Relaxed structures from a DFT study of N at the Σ19 (116)[1-10] symmetric tilt grain boundary in bcc Mo

They can include metastable forms and reference structures, such as a clean host or a free molecule. Learned potentials proposed many of the starting structures, and made any amorphous part.

A periodic cell (Mo108N), relaxed in r2SCAN with the first 14 atoms held:
109
Lattice="4.4559 6.867 0 -4.4559 6.867 0 0 0 28.1963" pbc="T T T"
Mo 1.114 2.808 0.49
Mo -1.114 4.983 0.503
Mo 1.114 9.675 0.49
Mo -1.114 11.85 0.503
Mo -3.342 7.111 1.03
Mo 1.114 7.111 1.03
Mo -1.114 2.448 1.872
Mo -1.114 9.315 1.872
Mo -1.114 6.894 26.593
Mo 3.342 6.894 26.593
Mo 1.114 4.845 27.133
Mo 1.114 11.712 27.133
Mo -1.114 2.544 27.307
Mo -1.114 9.411 27.307
Mo 1.114 4.705 2.199
Mo 1.115 11.571 2.199
Mo -1.114 6.812 2.637
Mo 3.342 6.811 2.637
Mo 1.114 2.089 3.319
Mo 1.114 8.956 3.318
Mo -1.114 4.305 3.733
Mo -1.114 11.172 3.734
Mo -3.342 6.459 4.226
Mo 1.114 6.459 4.226
Mo -1.114 1.751 4.804
Mo -1.113 8.617 4.801
Mo 1.115 3.937 5.277
Mo 1.114 10.803 5.277
Mo -1.114 6.109 5.761
Mo 3.342 6.108 5.762
Mo -3.343 8.263 6.312
Mo 1.116 8.263 6.312
Mo -1.113 3.574 6.808
Mo -1.114 10.44 6.81
Mo -3.342 5.745 7.307
Mo 1.114 5.745 7.308
Mo -1.113 7.902 7.844
Mo 3.342 7.901 7.854
Mo 1.114 3.211 8.342
Mo 1.114 10.079 8.342
Mo -1.114 5.386 8.835
Mo 3.342 5.385 8.84
Mo -3.344 7.551 9.376
Mo 1.117 7.551 9.376
Mo -1.113 2.856 9.883
Mo -1.114 9.712 9.885
Mo 1.115 5.047 10.335
Mo 1.113 11.914 10.335
Mo -1.113 7.198 10.914
Mo 3.342 7.195 10.947
Mo 1.12 2.477 11.414
Mo 1.11 9.343 11.414
Mo -1.114 4.722 11.835
Mo -1.114 11.56 11.827
Mo -3.345 6.863 12.498
Mo 1.117 6.864 12.499
Mo -1.114 2.084 12.962
Mo -1.114 8.889 12.995
Mo 1.136 4.373 13.24
Mo 1.092 11.241 13.24
Mo 3.344 6.562 14.306
Mo 1.13 1.862 14.566
Mo -1.114 4.025 14.581
Mo 1.098 8.731 14.567
Mo -1.115 10.828 14.63
Mo -1.115 6.584 15.089
Mo 1.079 4.317 15.984
Mo 1.148 11.184 15.983
Mo -1.114 2.074 16.272
Mo -1.114 8.944 16.307
N 3.341 6.824 16.401
Mo -3.412 6.87 16.683
Mo 1.182 6.87 16.682
Mo -1.115 11.673 17.337
Mo -1.115 4.771 17.398
Mo 1.106 2.536 17.848
Mo 1.121 9.403 17.848
Mo -1.115 7.254 18.305
Mo 3.341 7.29 18.48
Mo 1.112 5.115 18.911
Mo 1.116 11.982 18.911
Mo -1.114 2.933 19.379
Mo -1.114 9.789 19.366
Mo -3.331 7.62 19.878
Mo 1.103 7.621 19.878
Mo -1.114 5.467 20.407
Mo 3.342 5.451 20.412
Mo 1.115 3.296 20.918
Mo 1.112 10.163 20.918
Mo -1.114 7.989 21.402
Mo 3.341 7.993 21.44
Mo -3.342 5.837 21.963
Mo 1.114 5.837 21.963
Mo -1.114 3.664 22.449
Mo -1.114 10.527 22.449
Mo -3.34 8.358 22.941
Mo 1.113 8.358 22.942
Mo -1.113 6.194 23.476
Mo 3.343 6.19 23.476
Mo 1.113 4.032 23.997
Mo 1.115 10.899 23.997
Mo -1.114 1.829 24.439
Mo -1.115 8.697 24.427
Mo -3.342 6.557 25.051
Mo 1.114 6.557 25.051
Mo -1.113 4.424 25.522
Mo -1.113 11.288 25.523
Mo 1.115 2.181 25.929
Mo 1.113 9.048 25.93

A periodic cell (Mo108N), relaxed in r2SCAN with the first 14 atoms held:
109
Lattice="4.4559 6.867 0 -4.4559 6.867 0 0 0 28.1963" pbc="T T T"
Mo 1.114 2.808 0.49
Mo -1.114 4.983 0.503
Mo 1.114 9.675 0.49
Mo -1.114 11.85 0.503
Mo -3.342 7.111 1.03
Mo 1.114 7.111 1.03
Mo -1.114 2.448 1.872
Mo -1.114 9.315 1.872
Mo -1.114 6.894 26.593
Mo 3.342 6.894 26.593
Mo 1.114 4.845 27.133
Mo 1.114 11.712 27.133
Mo -1.114 2.544 27.307
Mo -1.114 9.411 27.307
Mo 1.114 4.703 2.203
Mo 1.114 11.57 2.203
Mo -1.113 6.811 2.638
Mo 3.341 6.81 2.637
Mo 1.114 2.088 3.321
Mo 1.114 8.956 3.321
Mo -1.114 4.305 3.732
Mo -1.115 11.172 3.732
Mo -3.342 6.458 4.228
Mo 1.114 6.458 4.228
Mo -1.114 1.75 4.803
Mo -1.114 8.617 4.803
Mo 1.115 3.936 5.282
Mo 1.114 10.802 5.282
Mo -1.114 6.109 5.763
Mo 3.342 6.11 5.763
Mo -3.341 8.266 6.318
Mo 1.115 8.263 6.317
Mo -1.115 3.576 6.806
Mo -1.111 10.443 6.806
Mo -3.342 5.747 7.317
Mo 1.114 5.742 7.316
Mo -1.112 7.903 7.848
Mo 3.341 7.903 7.847
Mo 1.115 3.205 8.35
Mo 1.115 10.08 8.352
Mo -1.112 5.385 8.844
Mo 3.341 5.385 8.844
Mo -3.341 7.545 9.375
Mo 1.115 7.551 9.376
Mo -1.114 2.853 9.876
Mo -1.112 9.72 9.876
Mo 1.115 5.046 10.354
Mo 1.115 11.918 10.351
Mo -1.122 7.199 10.933
Mo 3.353 7.199 10.932
Mo 1.116 2.476 11.437
Mo 1.116 9.35 11.431
Mo -1.11 4.715 11.844
Mo -1.117 11.582 11.844
Mo -3.34 6.856 12.512
Mo 1.116 6.864 12.471
Mo -1.115 2.057 12.943
Mo -1.112 8.925 12.942
Mo 1.114 4.306 13.259
Mo 1.115 11.243 13.256
Mo -0.967 6.497 14.495
Mo 3.189 6.497 14.504
Mo 1.114 1.81 14.646
Mo -1.147 3.927 14.635
N 1.112 6.597 14.64
Mo -1.081 10.795 14.635
Mo 1.112 8.719 14.667
Mo 1.113 4.409 15.975
Mo 1.113 11.307 16.003
Mo -1.107 2.089 16.315
Mo -1.123 8.957 16.314
Mo -3.343 6.913 16.768
Mo 1.111 6.932 16.795
Mo -1.11 4.784 17.4
Mo -1.121 11.651 17.399
Mo 1.112 2.545 17.831
Mo 1.112 9.429 17.842
Mo -1.118 7.268 18.337
Mo 3.343 7.267 18.336
Mo 1.113 5.117 18.906
Mo 1.114 11.995 18.916
Mo -1.117 2.931 19.372
Mo -1.113 9.798 19.372
Mo -3.343 7.63 19.888
Mo 1.113 7.631 19.892
Mo -1.114 5.462 20.403
Mo 3.34 5.462 20.403
Mo 1.113 3.297 20.921
Mo 1.113 10.169 20.921
Mo -1.114 7.986 21.399
Mo 3.34 7.985 21.399
Mo -3.342 5.839 21.965
Mo 1.113 5.837 21.963
Mo -1.115 3.661 22.444
Mo -1.114 10.528 22.443
Mo -3.343 8.36 22.946
Mo 1.113 8.36 22.948
Mo -1.114 6.194 23.475
Mo 3.341 6.193 23.475
Mo 1.113 4.033 23.998
Mo 1.114 10.899 23.998
Mo -1.114 1.829 24.426
Mo -1.115 8.696 24.426
Mo 1.113 6.556 25.049
Mo -3.342 6.556 25.052
Mo -1.114 4.42 25.52
Mo -1.114 11.287 25.52
Mo 1.114 2.18 25.931
Mo 1.114 9.047 25.933

A periodic cell (Mo108N), relaxed in r2SCAN with the first 14 atoms held:
109
Lattice="4.4559 6.867 0 -4.4559 6.867 0 0 0 28.1963" pbc="T T T"
Mo 1.114 2.808 0.49
Mo -1.114 4.983 0.503
Mo 1.114 9.675 0.49
Mo -1.114 11.85 0.503
Mo -3.342 7.111 1.03
Mo 1.114 7.111 1.03
Mo -1.114 2.448 1.872
Mo -1.114 9.315 1.872
Mo -1.114 6.894 26.593
Mo 3.342 6.894 26.593
Mo 1.114 4.845 27.133
Mo 1.114 11.712 27.133
Mo -1.114 2.544 27.307
Mo -1.114 9.411 27.307
Mo 1.116 4.702 2.197
Mo 1.116 11.568 2.197
Mo -1.113 6.807 2.633
Mo 3.343 6.806 2.636
Mo 1.117 2.081 3.315
Mo 1.116 8.947 3.316
Mo -1.111 4.297 3.731
Mo -1.111 11.164 3.73
Mo -3.339 6.449 4.22
Mo 1.119 6.448 4.222
Mo -1.109 1.739 4.797
Mo -1.108 8.603 4.799
Mo 1.121 3.923 5.272
Mo 1.119 10.789 5.272
Mo -1.106 6.093 5.752
Mo 3.347 6.093 5.758
Mo -3.334 8.249 6.303
Mo 1.119 8.246 6.308
Mo -1.109 3.554 6.803
Mo -1.106 10.426 6.804
Mo -3.333 5.729 7.298
Mo 1.12 5.725 7.305
Mo -1.102 7.884 7.846
Mo 3.349 7.882 7.837
Mo 1.125 3.188 8.331
Mo 1.123 10.06 8.336
Mo -1.101 5.367 8.818
Mo 3.351 5.355 8.84
Mo -3.329 7.521 9.348
Mo 1.125 7.527 9.376
Mo -1.104 2.828 9.873
Mo -1.092 9.685 9.881
Mo 1.119 5.013 10.333
Mo 1.125 11.892 10.314
Mo -1.103 7.162 10.921
Mo 3.37 7.199 10.889
Mo 1.14 2.41 11.381
Mo 1.122 9.312 11.408
Mo -1.109 4.685 11.801
Mo -1.103 11.577 11.844
Mo -3.322 6.825 12.472
Mo 1.191 6.801 12.545
Mo -1.122 2.001 13.03
Mo -1.089 8.845 13.031
Mo 1.018 4.125 13.206
Mo 1.154 11.172 13.199
N 2.457 5.572 13.548
Mo 1.104 1.855 14.614
Mo -1.127 4.065 14.601
Mo 1.096 8.773 14.623
Mo -1.111 10.892 14.571
Mo -1.119 6.623 15.158
Mo 3.302 6.642 15.164
Mo 1.093 4.393 16.003
Mo 1.099 11.303 15.966
Mo -1.133 2.192 16.325
Mo -1.118 9.016 16.324
Mo -3.35 6.933 16.773
Mo 1.108 6.932 16.762
Mo -1.121 4.792 17.431
Mo -1.125 11.65 17.403
Mo 1.101 2.575 17.843
Mo 1.102 9.449 17.85
Mo -1.122 7.287 18.346
Mo 3.333 7.289 18.34
Mo 1.105 5.129 18.918
Mo 1.107 11.999 18.912
Mo -1.123 2.945 19.394
Mo -1.122 9.813 19.393
Mo -3.349 7.637 19.88
Mo 1.105 7.639 19.877
Mo -1.121 5.483 20.425
Mo 3.336 5.483 20.415
Mo 1.108 3.311 20.921
Mo 1.106 10.179 20.925
Mo -1.119 8.006 21.415
Mo 3.335 8.005 21.416
Mo -3.348 5.853 21.965
Mo 1.109 5.853 21.966
Mo -1.12 3.676 22.456
Mo -1.119 10.544 22.455
Mo -3.347 8.37 22.948
Mo 1.11 8.37 22.947
Mo -1.118 6.204 23.481
Mo 3.338 6.202 23.479
Mo 1.11 4.042 24
Mo 1.111 10.908 24.001
Mo -1.117 1.836 24.432
Mo -1.117 8.705 24.432
Mo 1.111 6.563 25.05
Mo -3.344 6.562 25.05
Mo -1.115 4.428 25.526
Mo -1.115 11.296 25.525
Mo 1.114 2.185 25.931
Mo 1.112 9.052 25.931

A periodic cell (Mo108N), relaxed in r2SCAN with the first 14 atoms held:
109
Lattice="4.4559 6.867 0 -4.4559 6.867 0 0 0 28.1963" pbc="T T T"
Mo 1.114 2.808 0.49
Mo -1.114 4.983 0.503
Mo 1.114 9.675 0.49
Mo -1.114 11.85 0.503
Mo -3.342 7.111 1.03
Mo 1.114 7.111 1.03
Mo -1.114 2.448 1.872
Mo -1.114 9.315 1.872
Mo -1.114 6.894 26.593
Mo 3.342 6.894 26.593
Mo 1.114 4.845 27.133
Mo 1.114 11.712 27.133
Mo -1.114 2.544 27.307
Mo -1.114 9.411 27.307
Mo 1.114 4.681 2.202
Mo 1.113 11.551 2.203
Mo -1.115 6.785 2.629
Mo 3.341 6.785 2.629
Mo 1.114 2.045 3.313
Mo 1.114 8.909 3.302
Mo -1.116 4.256 3.735
Mo -1.114 11.123 3.735
Mo -3.344 6.404 4.226
Mo 1.112 6.399 4.225
Mo -1.117 8.545 4.798
Mo 3.343 8.546 4.797
Mo 1.113 3.854 5.274
Mo 1.113 10.726 5.274
Mo -1.115 6.023 5.753
Mo 3.341 6.023 5.753
Mo -3.343 8.165 6.315
Mo 1.114 8.171 6.279
Mo -1.114 3.468 6.805
Mo -1.116 10.335 6.805
Mo -3.343 5.632 7.308
Mo 1.113 5.616 7.304
Mo -1.125 7.776 7.84
Mo 3.351 7.776 7.84
Mo 1.112 9.952 8.339
Mo 1.113 3.073 8.352
Mo -1.116 5.257 8.813
Mo 3.341 5.257 8.812
Mo 1.113 7.427 9.23
Mo -3.343 7.384 9.395
Mo -1.123 2.667 9.872
Mo -1.107 9.535 9.872
Mo 1.113 11.762 10.328
Mo 1.113 4.93 10.395
Mo -1.045 6.979 11.019
Mo 3.273 6.978 11.02
N 1.112 6.926 11.301
Mo 1.113 2.168 11.392
Mo 1.113 9.046 11.443
Mo -1.152 4.423 11.751
Mo -1.079 11.291 11.75
Mo -3.344 6.656 12.59
Mo -1.106 1.903 13.141
Mo 1.112 3.988 13.091
Mo -1.125 8.768 13.142
Mo 1.112 10.963 13.154
Mo 1.11 6.567 13.377
Mo -1.086 4.315 14.499
Mo -1.147 11.182 14.498
Mo 1.111 1.978 14.703
Mo 1.112 8.927 14.737
Mo -1.112 6.809 15.203
Mo 3.334 6.809 15.201
Mo 1.112 4.617 15.902
Mo 1.112 11.507 15.904
Mo -1.11 2.392 16.306
Mo -1.123 9.259 16.306
Mo -3.345 7.114 16.793
Mo 1.111 7.115 16.757
Mo -1.115 4.952 17.393
Mo -1.119 11.819 17.393
Mo 1.111 2.74 17.835
Mo 1.111 9.618 17.838
Mo -1.115 7.442 18.337
Mo 3.338 7.442 18.337
Mo -3.345 5.267 18.891
Mo 1.111 5.267 18.883
Mo -1.116 3.084 19.381
Mo -1.116 9.95 19.381
Mo -3.344 7.769 19.878
Mo 1.112 7.768 19.868
Mo -1.115 5.602 20.411
Mo 3.34 5.602 20.411
Mo 1.112 3.423 20.913
Mo 1.112 10.293 20.915
Mo -1.114 8.109 21.409
Mo 3.338 8.109 21.409
Mo -3.344 5.947 21.957
Mo 1.112 5.945 21.955
Mo -1.115 3.764 22.446
Mo -1.116 10.631 22.446
Mo -3.343 8.449 22.942
Mo 1.113 8.45 22.939
Mo -1.115 6.272 23.478
Mo 3.341 6.272 23.478
Mo 1.113 4.103 23.995
Mo 1.113 10.969 23.996
Mo -1.115 1.892 24.427
Mo -1.115 8.759 24.426
Mo -3.343 6.601 25.05
Mo 1.113 6.601 25.05
Mo -1.115 4.459 25.525
Mo -1.114 11.326 25.525
Mo 1.113 2.215 25.928
Mo 1.113 9.081 25.927

A periodic cell (Mo108N), relaxed in r2SCAN with the first 14 atoms held:
109
Lattice="4.4559 6.867 0 -4.4559 6.867 0 0 0 28.1963" pbc="T T T"
Mo 1.114 2.808 0.49
Mo -1.114 4.983 0.503
Mo 1.114 9.675 0.49
Mo -1.114 11.85 0.503
Mo -3.342 7.111 1.03
Mo 1.114 7.111 1.03
Mo -1.114 2.448 1.872
Mo -1.114 9.315 1.872
Mo -1.114 6.894 26.593
Mo 3.342 6.894 26.593
Mo 1.114 4.845 27.133
Mo 1.114 11.712 27.133
Mo -1.114 2.544 27.307
Mo -1.114 9.411 27.307
Mo 1.114 4.702 2.202
Mo 1.114 11.569 2.202
Mo -1.114 6.809 2.636
Mo 3.342 6.807 2.637
Mo 1.115 2.084 3.321
Mo 1.113 8.951 3.321
Mo -1.114 4.302 3.735
Mo -1.114 11.167 3.735
Mo -3.343 6.455 4.226
Mo 1.114 6.454 4.226
Mo -1.114 1.746 4.797
Mo -1.113 8.611 4.803
Mo 1.115 3.93 5.281
Mo 1.115 10.796 5.28
Mo -1.114 6.101 5.763
Mo 3.342 6.099 5.761
Mo -3.339 8.255 6.319
Mo 1.111 8.255 6.319
Mo -1.114 3.568 6.809
Mo -1.114 10.431 6.812
Mo -3.341 5.735 7.312
Mo 1.112 5.734 7.312
Mo -1.113 7.894 7.847
Mo 3.342 7.897 7.821
Mo 1.116 3.199 8.349
Mo 1.112 10.066 8.349
Mo -1.114 5.379 8.84
Mo 3.342 5.366 8.843
Mo -3.328 7.539 9.379
Mo 1.101 7.538 9.38
Mo -1.113 2.852 9.884
Mo -1.113 9.701 9.911
Mo 1.115 5.038 10.34
Mo 1.113 11.906 10.34
Mo 3.343 7.214 10.798
Mo -1.113 7.172 10.944
Mo 1.119 2.438 11.415
Mo 1.11 9.306 11.415
Mo -1.114 4.717 11.845
Mo -1.115 11.581 11.891
Mo -3.447 6.807 12.607
Mo 1.218 6.806 12.607
N 3.342 6.768 12.882
Mo -1.115 2.03 12.99
Mo -1.115 8.822 13.032
Mo 1.087 4.248 13.23
Mo 1.14 11.116 13.23
Mo -1.114 4.06 14.618
Mo -1.114 10.849 14.599
Mo 1.126 1.886 14.675
Mo 1.103 8.755 14.675
Mo 3.34 6.587 15
Mo -1.115 6.618 15.115
Mo 1.123 4.433 15.979
Mo 1.104 11.3 15.979
Mo -1.114 2.149 16.285
Mo -1.114 9.016 16.319
Mo -3.341 6.927 16.747
Mo 1.113 6.927 16.747
Mo -1.114 4.786 17.422
Mo -1.114 11.638 17.42
Mo 1.108 2.562 17.846
Mo 1.119 9.43 17.846
Mo -1.114 7.276 18.338
Mo 3.342 7.272 18.325
Mo 1.114 5.119 18.912
Mo 1.115 11.986 18.912
Mo -1.114 2.931 19.376
Mo -1.114 9.797 19.384
Mo -3.345 7.629 19.873
Mo 1.117 7.629 19.873
Mo -1.114 5.473 20.412
Mo 3.342 5.469 20.412
Mo 1.113 3.302 20.922
Mo 1.115 10.169 20.922
Mo -1.114 7.993 21.411
Mo 3.341 7.992 21.406
Mo -3.343 5.842 21.962
Mo 1.115 5.842 21.962
Mo -1.114 3.666 22.446
Mo -1.114 10.534 22.448
Mo -3.342 8.361 22.944
Mo 1.114 8.361 22.945
Mo -1.113 6.196 23.475
Mo 3.342 6.196 23.475
Mo 1.114 4.035 23.998
Mo 1.115 10.902 23.998
Mo -1.114 1.831 24.429
Mo -1.114 8.697 24.43
Mo -3.342 6.558 25.048
Mo 1.114 6.558 25.048
Mo -1.113 4.423 25.523
Mo -1.114 11.29 25.522
Mo 1.113 2.18 25.931
Mo 1.113 9.047 25.932

A periodic cell (Mo108N), relaxed in r2SCAN with the first 14 atoms held:
109
Lattice="4.4559 6.867 0 -4.4559 6.867 0 0 0 28.1963" pbc="T T T"
Mo 1.114 2.808 0.49
Mo -1.114 4.983 0.503
Mo 1.114 9.675 0.49
Mo -1.114 11.85 0.503
Mo -3.342 7.111 1.03
Mo 1.114 7.111 1.03
Mo -1.114 2.448 1.872
Mo -1.114 9.315 1.872
Mo -1.114 6.894 26.593
Mo 3.342 6.894 26.593
Mo 1.114 4.845 27.133
Mo 1.114 11.712 27.133
Mo -1.114 2.544 27.307
Mo -1.114 9.411 27.307
Mo 1.113 4.688 2.2
Mo 1.113 11.554 2.198
Mo -1.116 6.789 2.632
Mo 3.341 6.788 2.633
Mo 1.112 2.051 3.311
Mo 1.112 8.916 3.311
Mo -1.116 4.264 3.733
Mo -1.115 11.131 3.731
Mo -3.345 6.411 4.221
Mo 1.111 6.41 4.223
Mo -1.115 8.557 4.796
Mo 3.339 8.557 4.794
Mo 1.112 3.871 5.269
Mo 1.111 10.738 5.269
Mo -1.115 6.038 5.752
Mo 3.338 6.038 5.753
Mo -3.344 8.182 6.303
Mo 1.11 8.181 6.305
Mo -1.116 3.482 6.802
Mo -1.118 10.35 6.798
Mo -3.346 5.649 7.291
Mo 1.112 5.65 7.302
Mo -1.118 7.794 7.845
Mo 3.337 7.792 7.841
Mo 1.109 3.098 8.325
Mo 1.109 9.965 8.329
Mo -1.117 5.274 8.807
Mo 3.338 5.276 8.814
Mo -3.346 7.422 9.359
Mo 1.11 7.423 9.376
Mo -1.125 2.708 9.875
Mo -1.115 9.581 9.869
Mo 1.108 4.906 10.323
Mo 1.113 11.789 10.295
Mo -1.109 7.042 10.947
Mo 3.332 7.045 10.938
Mo 1.119 2.252 11.375
Mo 1.098 9.171 11.399
Mo -1.133 4.496 11.732
Mo -1.119 11.418 11.769
Mo -3.338 6.71 12.519
Mo 1.056 6.71 12.56
Mo -1.127 1.907 13.066
Mo 1.14 4.071 13.142
Mo -1.122 8.821 13.074
Mo 1.108 11.026 13.138
N 0.228 5.567 14.166
Mo -1.19 4.077 14.524
Mo -1.076 11.085 14.543
Mo 1.134 1.942 14.652
Mo 1.111 8.835 14.662
Mo -1.055 6.752 15.175
Mo 3.369 6.753 15.217
Mo 1.12 4.628 15.882
Mo 1.121 11.453 15.941
Mo -1.089 2.317 16.322
Mo -1.11 9.213 16.314
Mo -3.343 7.066 16.787
Mo 1.144 7.105 16.818
Mo -1.111 4.909 17.39
Mo -1.11 11.782 17.41
Mo 1.129 2.705 17.833
Mo 1.124 9.581 17.847
Mo -1.107 7.411 18.338
Mo 3.351 7.401 18.359
Mo -3.332 5.24 18.908
Mo 1.12 5.228 18.882
Mo -1.105 3.052 19.386
Mo -1.107 9.924 19.385
Mo -3.333 7.743 19.875
Mo 1.119 7.741 19.883
Mo -1.11 5.574 20.41
Mo 3.349 5.578 20.418
Mo 1.12 3.402 20.918
Mo 1.117 10.264 20.921
Mo -1.112 8.084 21.412
Mo 3.348 8.088 21.415
Mo -3.336 5.923 21.965
Mo 1.118 5.924 21.958
Mo -1.108 3.744 22.45
Mo -1.111 10.609 22.45
Mo -3.337 8.43 22.943
Mo 1.118 8.432 22.946
Mo -1.109 6.256 23.479
Mo 3.345 6.255 23.481
Mo 1.117 4.088 23.998
Mo 1.117 10.955 23.998
Mo -1.112 1.879 24.429
Mo -1.112 8.745 24.428
Mo -3.34 6.592 25.053
Mo 1.115 6.592 25.051
Mo -1.112 4.452 25.526
Mo -1.112 11.318 25.527
Mo 1.114 2.207 25.927
Mo 1.114 9.075 25.929

A periodic cell (Mo107N), relaxed in r2SCAN with the first 14 atoms held:
108
Lattice="4.4559 6.867 0 -4.4559 6.867 0 0 0 28.1963" pbc="T T T"
Mo 1.114 2.808 0.49
Mo -1.114 4.983 0.503
Mo 1.114 9.675 0.49
Mo -1.114 11.85 0.503
Mo -3.342 7.111 1.03
Mo 1.114 7.111 1.03
Mo -1.114 2.448 1.872
Mo -1.114 9.315 1.872
Mo -1.114 6.894 26.593
Mo 3.342 6.894 26.593
Mo 1.114 4.845 27.133
Mo 1.114 11.712 27.133
Mo -1.114 2.544 27.307
Mo -1.114 9.411 27.307
Mo 1.114 4.688 2.219
Mo 1.114 11.557 2.22
Mo -1.114 6.797 2.649
Mo 3.342 6.797 2.649
Mo 1.114 2.066 3.336
Mo 1.114 8.932 3.323
Mo -1.115 4.277 3.756
Mo -1.113 11.144 3.756
Mo -3.343 6.431 4.253
Mo 1.113 6.424 4.253
Mo -1.111 1.714 4.826
Mo -1.117 8.58 4.826
Mo 1.115 3.89 5.314
Mo 1.114 10.763 5.311
Mo -1.114 6.064 5.79
Mo 3.342 6.064 5.79
Mo 1.115 8.218 6.315
Mo -3.342 8.211 6.36
Mo -1.111 3.519 6.848
Mo -1.117 10.386 6.847
Mo -3.341 5.688 7.357
Mo 1.114 5.668 7.36
Mo -1.126 7.843 7.893
Mo 3.355 7.843 7.893
Mo 1.115 3.147 8.42
Mo 1.114 10.02 8.389
Mo -1.116 5.323 8.873
Mo 3.345 5.323 8.873
Mo 1.115 7.488 9.268
Mo -3.341 7.491 9.487
Mo -1.112 2.75 9.938
Mo -1.114 9.617 9.937
Mo 1.114 11.853 10.38
Mo 1.115 4.984 10.521
Mo -1.064 7.074 11.05
Mo 3.294 7.073 11.05
N 1.115 6.982 11.337
Mo 1.115 9.116 11.459
Mo 1.114 2.388 11.598
Mo -1.144 4.525 11.839
Mo -1.083 11.391 11.84
Mo -3.341 6.744 12.599
Mo -1.106 1.931 13.114
Mo -1.122 8.798 13.113
Mo 1.115 11.007 13.208
Mo 1.112 6.448 13.357
Mo -0.956 4.181 14.388
Mo -1.269 11.049 14.39
Mo 1.114 1.95 14.663
Mo 1.114 8.846 14.687
Mo -1.106 6.704 15.102
Mo 3.333 6.704 15.101
Mo 1.115 4.529 15.799
Mo 1.113 11.426 15.858
Mo -1.106 2.311 16.253
Mo -1.122 9.177 16.253
Mo -3.342 7.044 16.721
Mo 1.113 7.046 16.692
Mo -1.107 4.888 17.313
Mo -1.122 11.756 17.314
Mo 1.114 2.678 17.799
Mo 1.113 9.553 17.789
Mo -1.115 7.38 18.275
Mo 3.342 7.38 18.275
Mo -3.342 5.212 18.835
Mo 1.114 5.213 18.817
Mo -1.114 3.035 19.33
Mo -1.114 9.901 19.33
Mo -3.342 7.718 19.827
Mo 1.114 7.722 19.821
Mo -1.113 5.555 20.36
Mo 3.341 5.554 20.36
Mo 1.113 3.381 20.879
Mo 1.114 10.25 20.874
Mo -1.112 8.067 21.367
Mo 3.34 8.067 21.367
Mo -3.342 5.91 21.921
Mo 1.114 5.907 21.918
Mo -1.114 3.73 22.411
Mo -1.114 10.597 22.411
Mo -3.342 8.417 22.91
Mo 1.114 8.419 22.911
Mo -1.113 6.244 23.45
Mo 3.342 6.244 23.45
Mo 1.114 4.079 23.973
Mo 1.114 10.945 23.971
Mo -1.114 1.871 24.406
Mo -1.114 8.737 24.406
Mo -3.342 6.585 25.031
Mo 1.114 6.585 25.029
Mo -1.114 4.445 25.507
Mo -1.114 11.312 25.507
Mo 1.114 2.202 25.914
Mo 1.114 9.07 25.915

A slab (Mo107), relaxed in r2SCAN with the first 14 atoms held:
107
Lattice="4.4559 6.867 0 -4.4559 6.867 0 0 0 39.98" pbc="T T F"
Mo -1.113 6.954 18.646
Mo 3.343 6.954 18.646
Mo 1.115 4.88 19.193
Mo 1.115 11.747 19.193
Mo -1.113 2.616 19.312
Mo -1.113 9.483 19.312
Mo 1.115 2.745 20.704
Mo -1.113 4.949 20.741
Mo 1.115 9.612 20.704
Mo -1.113 11.816 20.741
Mo -3.341 7.062 21.288
Mo 1.115 7.062 21.288
Mo -1.113 2.389 22.086
Mo -1.113 9.256 22.086
Mo -1.113 4.173 6.499
Mo -1.113 11.04 6.499
Mo 1.115 1.926 6.998
Mo 1.115 8.793 6.998
Mo -1.113 6.518 7.422
Mo 3.343 6.518 7.422
Mo 1.115 4.428 7.794
Mo 1.115 11.295 7.794
Mo -1.113 2.31 8.274
Mo -1.113 9.177 8.274
Mo -3.341 6.997 8.814
Mo 1.115 6.998 8.814
Mo -1.113 4.838 9.396
Mo -1.113 11.705 9.396
Mo 1.115 2.67 9.896
Mo 1.115 9.537 9.896
Mo -1.113 7.358 10.405
Mo 3.343 7.358 10.405
Mo -3.341 5.186 10.883
Mo 1.115 5.186 10.883
Mo -1.113 3.007 11.395
Mo -1.113 9.874 11.395
Mo -3.341 7.706 11.906
Mo 1.115 7.706 11.906
Mo -1.113 5.545 12.439
Mo 3.343 5.545 12.439
Mo 1.115 3.384 12.953
Mo 1.115 10.251 12.953
Mo -1.113 8.073 13.435
Mo 3.343 8.073 13.435
Mo -3.341 5.914 13.974
Mo 1.115 5.915 13.974
Mo -1.113 3.741 14.469
Mo -1.113 10.608 14.469
Mo -3.341 8.429 14.958
Mo 1.115 8.429 14.958
Mo -1.113 6.263 15.51
Mo 3.343 6.263 15.51
Mo 1.115 4.11 16.023
Mo 1.115 10.977 16.023
Mo -1.113 1.899 16.448
Mo -1.113 8.766 16.448
Mo -3.341 6.626 17.087
Mo 1.115 6.626 17.088
Mo -1.113 4.5 17.547
Mo -1.113 11.367 17.547
Mo 1.115 2.258 17.933
Mo 1.115 9.125 17.933
Mo 1.115 4.634 22.436
Mo 1.115 11.503 22.436
Mo -1.113 6.748 22.871
Mo 3.342 6.748 22.871
Mo 1.115 2.022 23.547
Mo 1.115 8.887 23.539
Mo -1.113 4.236 23.959
Mo -1.112 11.103 23.959
Mo -3.341 6.386 24.465
Mo 1.115 6.384 24.466
Mo -1.114 8.545 25.033
Mo 3.344 8.545 25.033
Mo 1.115 3.861 25.516
Mo 1.115 10.729 25.518
Mo -1.113 6.036 25.999
Mo 3.343 6.036 25.999
Mo 1.115 8.194 26.528
Mo -3.341 8.191 26.551
Mo -1.113 3.503 27.026
Mo -1.113 10.37 27.026
Mo -3.341 5.664 27.549
Mo 1.115 5.668 27.559
Mo -1.117 7.825 28.076
Mo 3.346 7.825 28.076
Mo 1.115 3.131 28.593
Mo 1.115 9.989 28.588
Mo -1.106 5.311 29.076
Mo 3.336 5.311 29.076
Mo 1.115 7.485 29.548
Mo -3.341 7.478 29.598
Mo -1.112 2.784 30.077
Mo -1.114 9.651 30.077
Mo 1.115 11.824 30.604
Mo 1.115 4.962 30.658
Mo -1.1 7.122 31.184
Mo 3.329 7.122 31.184
Mo 1.115 2.42 31.694
Mo 1.115 9.251 31.699
Mo -1.151 4.503 32.129
Mo -1.075 11.37 32.129
Mo -3.341 6.636 32.549
Mo 1.115 6.691 32.469
Mo -1.046 2.146 32.994
Mo -1.18 9.013 32.994
Mo 1.115 11.122 33.467
